Relaxed structures from a DFT study of the asymmetric 54.0° grain boundary (-2 -11 8)/(-4 -1 2) (Σ63) in fcc Rh

They can include metastable forms and reference structures, such as a clean host or a free molecule. Learned potentials proposed many of the starting structures, and made any amorphous part.

A form of the boundary (Rh219), relaxed in r2SCAN:
219
Lattice="7.1103 0 -0.0032 0 13.9644 0.0104 -1.8234 -1.9611 30.8809" pbc="T T T"
Rh 3.555 0 0
Rh 2.033 9.564 0.125
Rh 0.512 5.177 0.273
Rh 6.094 0.778 0.405
Rh 4.568 10.338 0.538
Rh 3.045 5.952 0.696
Rh 1.526 1.557 0.814
Rh -0.001 11.115 0.964
Rh 5.585 6.72 1.121
Rh 4.062 2.328 1.261
Rh 2.541 11.897 1.374
Rh 1.019 7.498 1.513
Rh 6.602 3.102 1.659
Rh 5.077 12.67 1.792
Rh 3.551 8.272 1.939
Rh 2.048 3.874 2.082
Rh 0.51 13.456 2.199
Rh 6.089 9.047 2.351
Rh 4.572 4.65 2.507
Rh 3.049 0.266 2.627
Rh 1.517 9.832 2.749
Rh 0.01 5.428 2.886
Rh 5.581 1.035 3.044
Rh 4.063 10.594 3.152
Rh 2.543 6.192 3.334
Rh 1.03 1.81 3.427
Rh 6.61 11.386 3.581
Rh 5.077 6.97 3.749
Rh 3.565 2.583 3.921
Rh 2.026 12.177 4.001
Rh 0.507 7.748 4.127
Rh 6.091 3.368 4.272
Rh 4.582 12.924 4.401
Rh 3.032 8.505 4.545
Rh 1.545 4.145 4.698
Rh 0.001 -0.231 4.827
Rh 5.576 9.321 4.97
Rh 4.054 4.911 5.184
Rh 2.523 0.542 5.302
Rh 1.005 10.079 5.366
Rh 6.615 5.669 5.501
Rh 5.09 1.247 5.709
Rh 3.53 10.805 5.73
Rh 0.558 2.147 5.94
Rh 2.028 6.436 5.974
Rh 6.07 11.677 6.188
Rh 4.547 7.273 6.366
Rh 1.447 12.453 6.605
Rh 3.023 2.82 6.674
Rh 0.022 8.038 6.711
Rh 5.532 3.571 6.922
Rh 4.002 13.072 6.958
Rh 2.513 8.72 7.205
Rh 1.06 4.413 7.393
Rh 5.056 9.624 7.607
Rh 3.539 5.308 7.873
Rh 6.087 6.088 7.997
Rh 0.448 10.424 7.955
Rh -0.113 1.513 8.112
Rh 2.979 10.983 8.211
Rh 4.489 1.178 8.28
Rh 6.51 12.996 8.436
Rh 2.027 0.238 8.483
Rh 1.515 6.72 8.789
Rh -0.487 8.407 9.232
Rh 6.471 3.952 9.272
Rh 3.953 7.836 9.284
Rh 3.89 3.347 9.468
Rh 4.074 12.784 9.521
Rh 1.441 2.566 9.811
Rh 1.343 11.928 9.886
Rh 5.949 10.935 10.091
Rh 5.859 1.727 10.412
Rh 5.937 6.292 10.455
Rh 3.347 5.644 10.602
Rh 3.419 10.226 10.624
Rh 3.376 1 10.729
Rh 0.847 0.218 11.043
Rh 0.915 4.908 11.062
Rh 0.882 9.513 11.075
Rh 5.466 -0.611 11.547
Rh 5.397 8.694 11.486
Rh 5.383 4.041 11.607
Rh 2.861 7.955 11.815
Rh 2.878 3.314 11.938
Rh 2.906 12.61 11.914
Rh 0.357 2.536 12.338
Rh 0.365 7.189 12.324
Rh 0.363 11.843 12.311
Rh 4.93 11.032 12.704
Rh 4.902 1.725 12.834
Rh 4.878 6.382 12.789
Rh 2.38 5.644 13.149
Rh 2.391 10.287 13.115
Rh 2.368 0.968 13.192
Rh -0.145 0.198 13.575
Rh -0.162 4.855 13.592
Rh -0.154 9.513 13.551
Rh 4.416 -0.595 14.003
Rh 4.391 4.07 14.05
Rh 4.405 8.723 13.973
Rh 1.872 3.301 14.414
Rh 1.881 7.96 14.353
Rh 1.871 12.609 14.409
Rh -0.672 7.176 14.809
Rh -0.676 11.829 14.803
Rh -0.656 2.526 14.851
Rh 3.91 11.053 15.21
Rh 3.888 1.743 15.278
Rh 3.895 6.402 15.256
Rh 1.378 5.624 15.625
Rh 1.385 10.284 15.604
Rh 1.363 0.973 15.671
Rh 5.928 9.5 16.031
Rh 5.949 0.197 16.078
Rh 5.945 4.85 16.072
Rh 3.402 -0.583 16.472
Rh 3.392 4.066 16.528
Rh 3.401 8.725 16.467
Rh 0.882 7.956 16.832
Rh 0.868 3.303 16.909
Rh 0.856 12.621 16.878
Rh 5.427 2.514 17.33
Rh 5.435 7.172 17.289
Rh 5.417 11.829 17.307
Rh 2.893 6.383 17.733
Rh 2.905 11.058 17.69
Rh 2.882 1.739 17.766
Rh 0.371 10.301 18.048
Rh 0.395 5.644 18.093
Rh 0.342 0.994 18.178
Rh 4.915 9.49 18.544
Rh 4.91 0.183 18.571
Rh 4.908 4.837 18.557
Rh 2.395 8.712 18.944
Rh 2.367 -0.584 18.967
Rh 2.412 4.072 19.066
Rh -0.111 7.985 19.275
Rh -0.193 12.637 19.335
Rh -0.124 3.332 19.395
Rh 4.391 2.513 19.807
Rh 4.358 7.118 19.819
Rh 4.426 11.809 19.839
Rh 1.897 11.027 20.152
Rh 1.853 1.8 20.258
Rh 1.926 6.382 20.279
Rh -0.664 5.735 20.426
Rh -0.586 10.299 20.47
Rh -0.676 1.091 20.791
Rh 3.929 0.099 20.996
Rh 3.832 9.46 21.071
Rh 1.199 -0.758 21.36
Rh 1.383 8.679 21.413
Rh 5.76 3.62 21.649
Rh 1.32 4.19 21.598
Rh -1.198 8.074 21.609
Rh 3.758 5.306 22.092
Rh -1.238 -0.97 22.445
Rh 3.246 11.788 22.399
Rh 0.784 10.849 22.602
Rh 2.294 1.043 22.671
Rh 5.386 10.514 22.769
Rh 4.825 1.603 22.927
Rh -0.814 5.938 22.884
Rh 1.734 6.718 23.009
Rh 0.217 2.402 23.274
Rh 4.213 7.614 23.489
Rh 2.76 3.306 23.677
Rh 1.271 -1.045 23.924
Rh -0.259 8.455 23.959
Rh 5.25 3.989 24.171
Rh 2.25 9.206 24.208
Rh 3.826 -0.427 24.276
Rh 0.725 4.753 24.515
Rh -0.797 0.349 24.694
Rh 3.245 5.59 24.907
Rh 4.715 9.879 24.942
Rh 1.743 1.221 25.151
Rh 0.183 10.779 25.173
Rh -1.342 6.358 25.38
Rh 4.268 1.947 25.516
Rh 2.75 11.485 25.579
Rh 1.218 7.115 25.698
Rh -0.303 2.705 25.912
Rh 5.272 12.257 26.055
Rh 3.728 7.881 26.183
Rh 2.241 3.521 26.336
Rh 0.691 -0.898 26.48
Rh -0.818 8.659 26.61
Rh 4.766 4.279 26.754
Rh 3.247 -0.151 26.88
Rh 1.708 9.443 26.96
Rh 0.196 5.056 27.133
Rh -1.337 0.64 27.3
Rh 2.73 5.834 27.547
Rh 4.243 10.216 27.455
Rh 1.21 1.432 27.729
Rh -0.308 10.991 27.838
Rh 5.263 6.598 27.995
Rh 3.756 2.195 28.133
Rh 2.224 11.76 28.254
Rh 0.701 7.376 28.375
Rh -0.816 2.979 28.53
Rh 4.763 -1.43 28.683
Rh 3.225 8.152 28.8
Rh 1.722 3.754 28.943
Rh 0.196 -0.644 29.089
Rh -1.33 8.924 29.223
Rh 4.254 4.528 29.369
Rh 2.732 0.129 29.507
Rh 1.21 9.698 29.621
Rh -0.312 5.306 29.761
Rh 5.274 0.911 29.917
Rh 3.747 10.47 30.067
Rh 2.228 6.074 30.185
Rh 0.705 1.688 30.344
Rh -0.822 11.248 30.476
Rh 4.761 6.849 30.608
Rh 3.24 2.462 30.757

A form of the boundary (Rh220), relaxed in r2SCAN:
220
Lattice="7.1103 0 -0.001 0 13.9644 0.0031 -3.4894 -3.6583 30.9974" pbc="T T T"
Rh 6.351 4.78 0.081
Rh 4.818 0.395 0.25
Rh 3.307 9.953 0.325
Rh 1.779 5.56 0.492
Rh 0.252 1.168 0.63
Rh 5.84 10.73 0.752
Rh 4.321 6.328 0.895
Rh 2.791 1.944 1.041
Rh 1.282 11.508 1.118
Rh 6.854 7.099 1.315
Rh 5.329 2.718 1.5
Rh 3.815 12.285 1.579
Rh 2.285 7.882 1.719
Rh 0.767 3.493 1.876
Rh 6.346 13.065 1.997
Rh 4.828 8.654 2.135
Rh 3.294 4.261 2.312
Rh 1.799 -0.132 2.367
Rh 0.26 9.432 2.522
Rh 5.836 5.021 2.726
Rh 4.309 0.661 2.873
Rh 2.804 10.216 2.936
Rh 1.273 5.82 3.12
Rh -0.257 1.436 3.263
Rh 5.329 10.992 3.376
Rh 3.806 6.581 3.503
Rh 2.279 2.182 3.692
Rh 0.793 11.755 3.69
Rh 6.35 7.36 3.929
Rh 4.807 2.97 4.148
Rh 3.299 12.548 4.233
Rh 1.783 8.169 4.342
Rh 0.26 3.76 4.512
Rh 5.793 13.343 4.631
Rh 4.333 8.905 4.746
Rh 1.281 0.101 4.929
Rh 2.774 4.5 4.981
Rh -0.259 9.683 5.123
Rh 5.306 5.335 5.332
Rh 3.78 0.87 5.572
Rh 2.293 10.5 5.573
Rh 0.787 6.145 5.725
Rh 6.296 1.693 5.969
Rh 4.792 11.211 6.012
Rh 3.301 6.84 6.091
Rh 0.223 11.953 6.141
Rh 1.781 2.393 6.374
Rh 5.866 7.753 6.603
Rh 4.298 3.268 6.77
Rh -0.238 4.24 7.043
Rh 1.262 8.55 6.985
Rh 5.265 -0.539 7.338
Rh 3.798 9.117 7.314
Rh 0.743 0.117 7.356
Rh 2.747 12.465 7.434
Rh 2.299 4.582 7.882
Rh 4.857 5.614 7.968
Rh 0.252 6.614 8.35
Rh 0.114 2.305 8.469
Rh 0.104 11.659 8.488
Rh 2.832 6.997 8.571
Rh 4.656 1.663 8.7
Rh 4.698 11.068 8.67
Rh -0.492 9.16 9.039
Rh 2.107 10.225 8.988
Rh 2.212 0.953 9.113
Rh -0.516 0.054 9.612
Rh -0.49 4.608 9.626
Rh 4.089 -0.664 9.871
Rh 4.07 3.991 9.878
Rh 4.142 8.714 9.911
Rh 1.636 3.275 10.277
Rh 1.604 12.553 10.334
Rh 1.454 7.94 10.373
Rh -1.021 7.039 10.675
Rh -0.999 2.38 10.81
Rh -1.009 11.715 10.811
Rh 3.553 6.33 11.069
Rh 3.608 1.668 11.183
Rh 3.598 10.981 11.153
Rh 1.036 5.545 11.535
Rh 1.043 10.217 11.514
Rh 1.074 0.902 11.576
Rh 5.628 9.393 11.943
Rh 5.605 0.08 12.041
Rh 5.571 4.768 11.992
Rh 3.086 -0.669 12.403
Rh 3.072 4.014 12.387
Rh 3.069 8.663 12.373
Rh 0.553 -1.432 12.804
Rh 0.543 3.224 12.797
Rh 0.522 7.876 12.801
Rh 5.088 7.086 13.197
Rh 5.114 2.443 13.261
Rh 5.101 11.734 13.253
Rh 2.557 6.322 13.597
Rh 2.563 10.97 13.635
Rh 2.581 1.677 13.651
Rh 0.019 5.544 14.026
Rh 0.033 10.205 14.024
Rh 0.039 0.899 14.065
Rh 4.597 9.411 14.445
Rh 4.598 0.115 14.5
Rh 4.586 4.771 14.491
Rh 2.066 -0.658 14.882
Rh 2.062 3.998 14.889
Rh 2.048 8.638 14.854
Rh -0.463 -1.434 15.28
Rh -0.465 3.222 15.293
Rh -0.491 7.87 15.264
Rh 4.108 2.443 15.733
Rh 4.081 7.091 15.705
Rh 4.08 11.747 15.718
Rh 1.569 1.675 16.144
Rh 1.555 6.315 16.109
Rh 1.551 10.971 16.116
Rh -0.969 5.542 16.507
Rh -0.982 10.198 16.497
Rh -0.98 0.902 16.552
Rh 3.577 9.414 16.932
Rh 3.584 0.108 16.973
Rh 3.597 4.769 16.971
Rh 1.036 8.636 17.347
Rh 1.054 -0.657 17.363
Rh 1.06 3.991 17.401
Rh -1.484 -1.421 17.745
Rh -1.497 7.87 17.737
Rh -1.471 3.227 17.801
Rh 3.095 2.437 18.197
Rh 3.074 7.089 18.201
Rh 3.063 11.745 18.194
Rh 0.548 1.65 18.625
Rh 0.544 6.299 18.61
Rh 0.531 10.982 18.595
Rh -1.954 5.545 19.006
Rh -1.988 10.233 18.956
Rh -2.011 0.92 19.055
Rh 2.543 9.411 19.421
Rh 2.573 0.096 19.484
Rh 2.58 4.768 19.463
Rh 0.019 -0.668 19.845
Rh 0.008 8.645 19.815
Rh 0.064 3.983 19.929
Rh 4.625 -1.402 20.187
Rh 4.616 7.933 20.188
Rh 4.637 3.274 20.323
Rh 2.163 2.373 20.625
Rh 2.013 -2.24 20.664
Rh 1.981 7.038 20.72
Rh -0.526 1.599 21.087
Rh -0.454 6.322 21.12
Rh -0.473 10.977 21.127
Rh 4.106 5.705 21.372
Rh 4.133 10.259 21.386
Rh 1.404 9.36 21.885
Rh 1.51 0.088 22.01
Rh 4.109 1.153 21.959
Rh -1.081 -0.755 22.328
Rh -1.039 8.65 22.298
Rh 0.785 3.316 22.426
Rh 3.513 -1.346 22.51
Rh 3.503 8.008 22.529
Rh 3.364 3.699 22.647
Rh -1.241 4.699 23.029
Rh 1.318 5.731 23.116
Rh 0.87 -2.152 23.563
Rh 2.873 10.196 23.641
Rh -0.181 1.196 23.684
Rh -1.648 10.852 23.66
Rh 2.354 1.763 24.013
Rh 3.855 6.073 23.954
Rh -0.682 7.045 24.228
Rh -2.249 2.56 24.395
Rh 1.836 7.92 24.624
Rh 3.393 -1.64 24.857
Rh 0.315 3.473 24.907
Rh -1.176 -0.898 24.986
Rh -2.68 8.62 25.028
Rh 2.829 4.168 25.273
Rh 1.324 -0.187 25.425
Rh -0.163 9.443 25.425
Rh -1.69 4.978 25.665
Rh 3.876 0.63 25.875
Rh 0.843 5.813 26.017
Rh 2.336 10.212 26.069
Rh -0.716 1.408 26.252
Rh -2.177 -3.031 26.367
Rh 3.357 6.553 26.485
Rh 1.834 2.144 26.655
Rh 0.317 -2.235 26.765
Rh -1.19 7.343 26.85
Rh -2.733 2.953 27.069
Rh 2.823 -1.442 27.308
Rh 1.338 8.131 27.306
Rh -0.189 3.732 27.495
Rh -1.712 -0.68 27.622
Rh 3.874 8.877 27.735
Rh 2.344 4.493 27.878
Rh 0.813 0.097 28.062
Rh -0.692 9.652 28.125
Rh -2.219 5.292 28.271
Rh 3.356 0.881 28.476
Rh 1.818 10.445 28.63
Rh 0.323 6.052 28.686
Rh -1.211 1.659 28.863
Rh -2.729 -2.752 29.001
Rh 2.85 6.82 29.122
Rh 1.331 2.431 29.279
Rh -0.198 -1.972 29.419
Rh -1.712 7.595 29.497
Rh -3.237 3.214 29.682
Rh 2.335 -1.195 29.88
Rh 0.826 8.369 29.957
Rh -0.704 3.985 30.102
Rh -2.223 -0.417 30.246
Rh 3.364 9.145 30.368
Rh 1.838 4.753 30.506
Rh 0.31 0.36 30.673
Rh -1.201 9.918 30.748
Rh -2.734 5.533 30.917
